Relaxed crystal structures

Y2CuSi3 (P6/mmm), relaxed in r2SCAN:
{"group": "P6/mmm", "cell": {"a": 7.946, "c": 4.103}, "sites": [["Y", "1a", 0, 0, 0], ["Y", "3f", 0.5, 0, 0], ["Cu", "2d", "1/3", "2/3", 0.5], ["Si", "6m", 0.1695, 0.339, 0.5]]}

Y2PtSi3 (Fmmm), relaxed in r2SCAN:
{"group": "Fmmm", "cell": {"a": 8.093, "b": 14.026, "c": 8.247}, "sites": [["Y", "8i", 0, 0, 0.2462], ["Y", "8f", 0.25, 0.25, 0.25], ["Pt", "8h", 0, 0.333, 0], ["Si", "8h", 0, 0.1658, 0], ["Si", "16o", 0.2499, 0.0831, 0]]}

La2PtSi3 (Fmmm), relaxed in r2SCAN:
{"group": "Fmmm", "cell": {"a": 8.283, "b": 14.324, "c": 8.917}, "sites": [["La", "8i", 0, 0, 0.2468], ["La", "8f", 0.25, 0.25, 0.25], ["Pt", "8h", 0, 0.333, 0], ["Si", "8h", 0, 0.166, 0], ["Si", "16o", 0.2497, 0.0831, 0]]}

La2RhSi3 (Fmmm), relaxed in r2SCAN:
{"group": "Fmmm", "cell": {"a": 8.32, "b": 14.378, "c": 8.722}, "sites": [["La", "8i", 0, 0, 0.2518], ["La", "8f", 0.25, 0.25, 0.25], ["Rh", "8h", 0, 0.3334, 0], ["Si", "8h", 0, 0.1665, 0], ["Si", "16o", 0.2495, 0.0835, 0]]}

La2PtSi3 (C2221), relaxed in r2SCAN:
{"group": "C222_1", "cell": {"a": 6.027, "b": 14.438, "c": 6.015}, "sites": [["La", "4a", 0.7515, 0, 0], ["La", "4b", 0, 0.2491, 0.25], ["Pt", "4b", 0, 0.8294, 0.25], ["Si", "4b", 0, 0.6626, 0.25], ["Si", "8c", 0.2505, 0.9171, 1.0058]]}

La2IrSi3 (P6/mmm), relaxed in r2SCAN:
{"group": "P6/mmm", "cell": {"a": 8.277, "c": 4.397}, "sites": [["La", "1a", 0, 0, 0], ["La", "3f", 0.5, 0, 0], ["Ir", "2d", "1/3", "2/3", 0.5], ["Si", "6m", 0.1672, 0.3344, 0.5]]}

La2PdSi3 (Fmmm), relaxed in r2SCAN:
{"group": "Fmmm", "cell": {"a": 8.332, "b": 14.389, "c": 8.832}, "sites": [["La", "8i", 0, 0, 0.2463], ["La", "8f", 0.25, 0.25, 0.25], ["Pd", "8h", 0, 0.333, 0], ["Si", "8h", 0, 0.1651, 0], ["Si", "16o", 0.2485, 0.0828, 0]]}

La2PtSi3 (P6/mmm), relaxed in r2SCAN:
{"group": "P6/mmm", "cell": {"a": 8.281, "c": 4.446}, "sites": [["La", "1a", 0, 0, 0], ["La", "3f", 0.5, 0, 0], ["Pt", "2d", "1/3", "2/3", 0.5], ["Si", "6m", 0.166, 0.332, 0.5]]}

La2PtSi3 (Fddd), relaxed in r2SCAN:
{"group": "Fddd", "origin": 1, "cell": {"a": 8.274, "b": 14.344, "c": 17.83}, "sites": [["La", "16g", 0, 0, 0.1231], ["La", "16g", 0, 0, 0.3743], ["Pt", "16f", 0, 0.3337, 0], ["Si", "16f", 0, 0.1664, 0], ["Si", "32h", 0.2494, 0.0832, 0.0013]]}

La2PtSi3 (Imm2), relaxed in r2SCAN:
{"group": "Imm2", "cell": {"a": 4.207, "b": 4.325, "c": 14.408}, "sites": [["La", "2a", 0, 0, 0], ["La", "2b", 0, 0.5, 0.2524], ["Pt", "2a", 0, 0, 0.5849], ["Si", "2a", 0, 0, 0.4186], ["Si", "2b", 0, 0.5, 0.6666], ["Si", "2b", 0, 0.5, 0.8319]]}
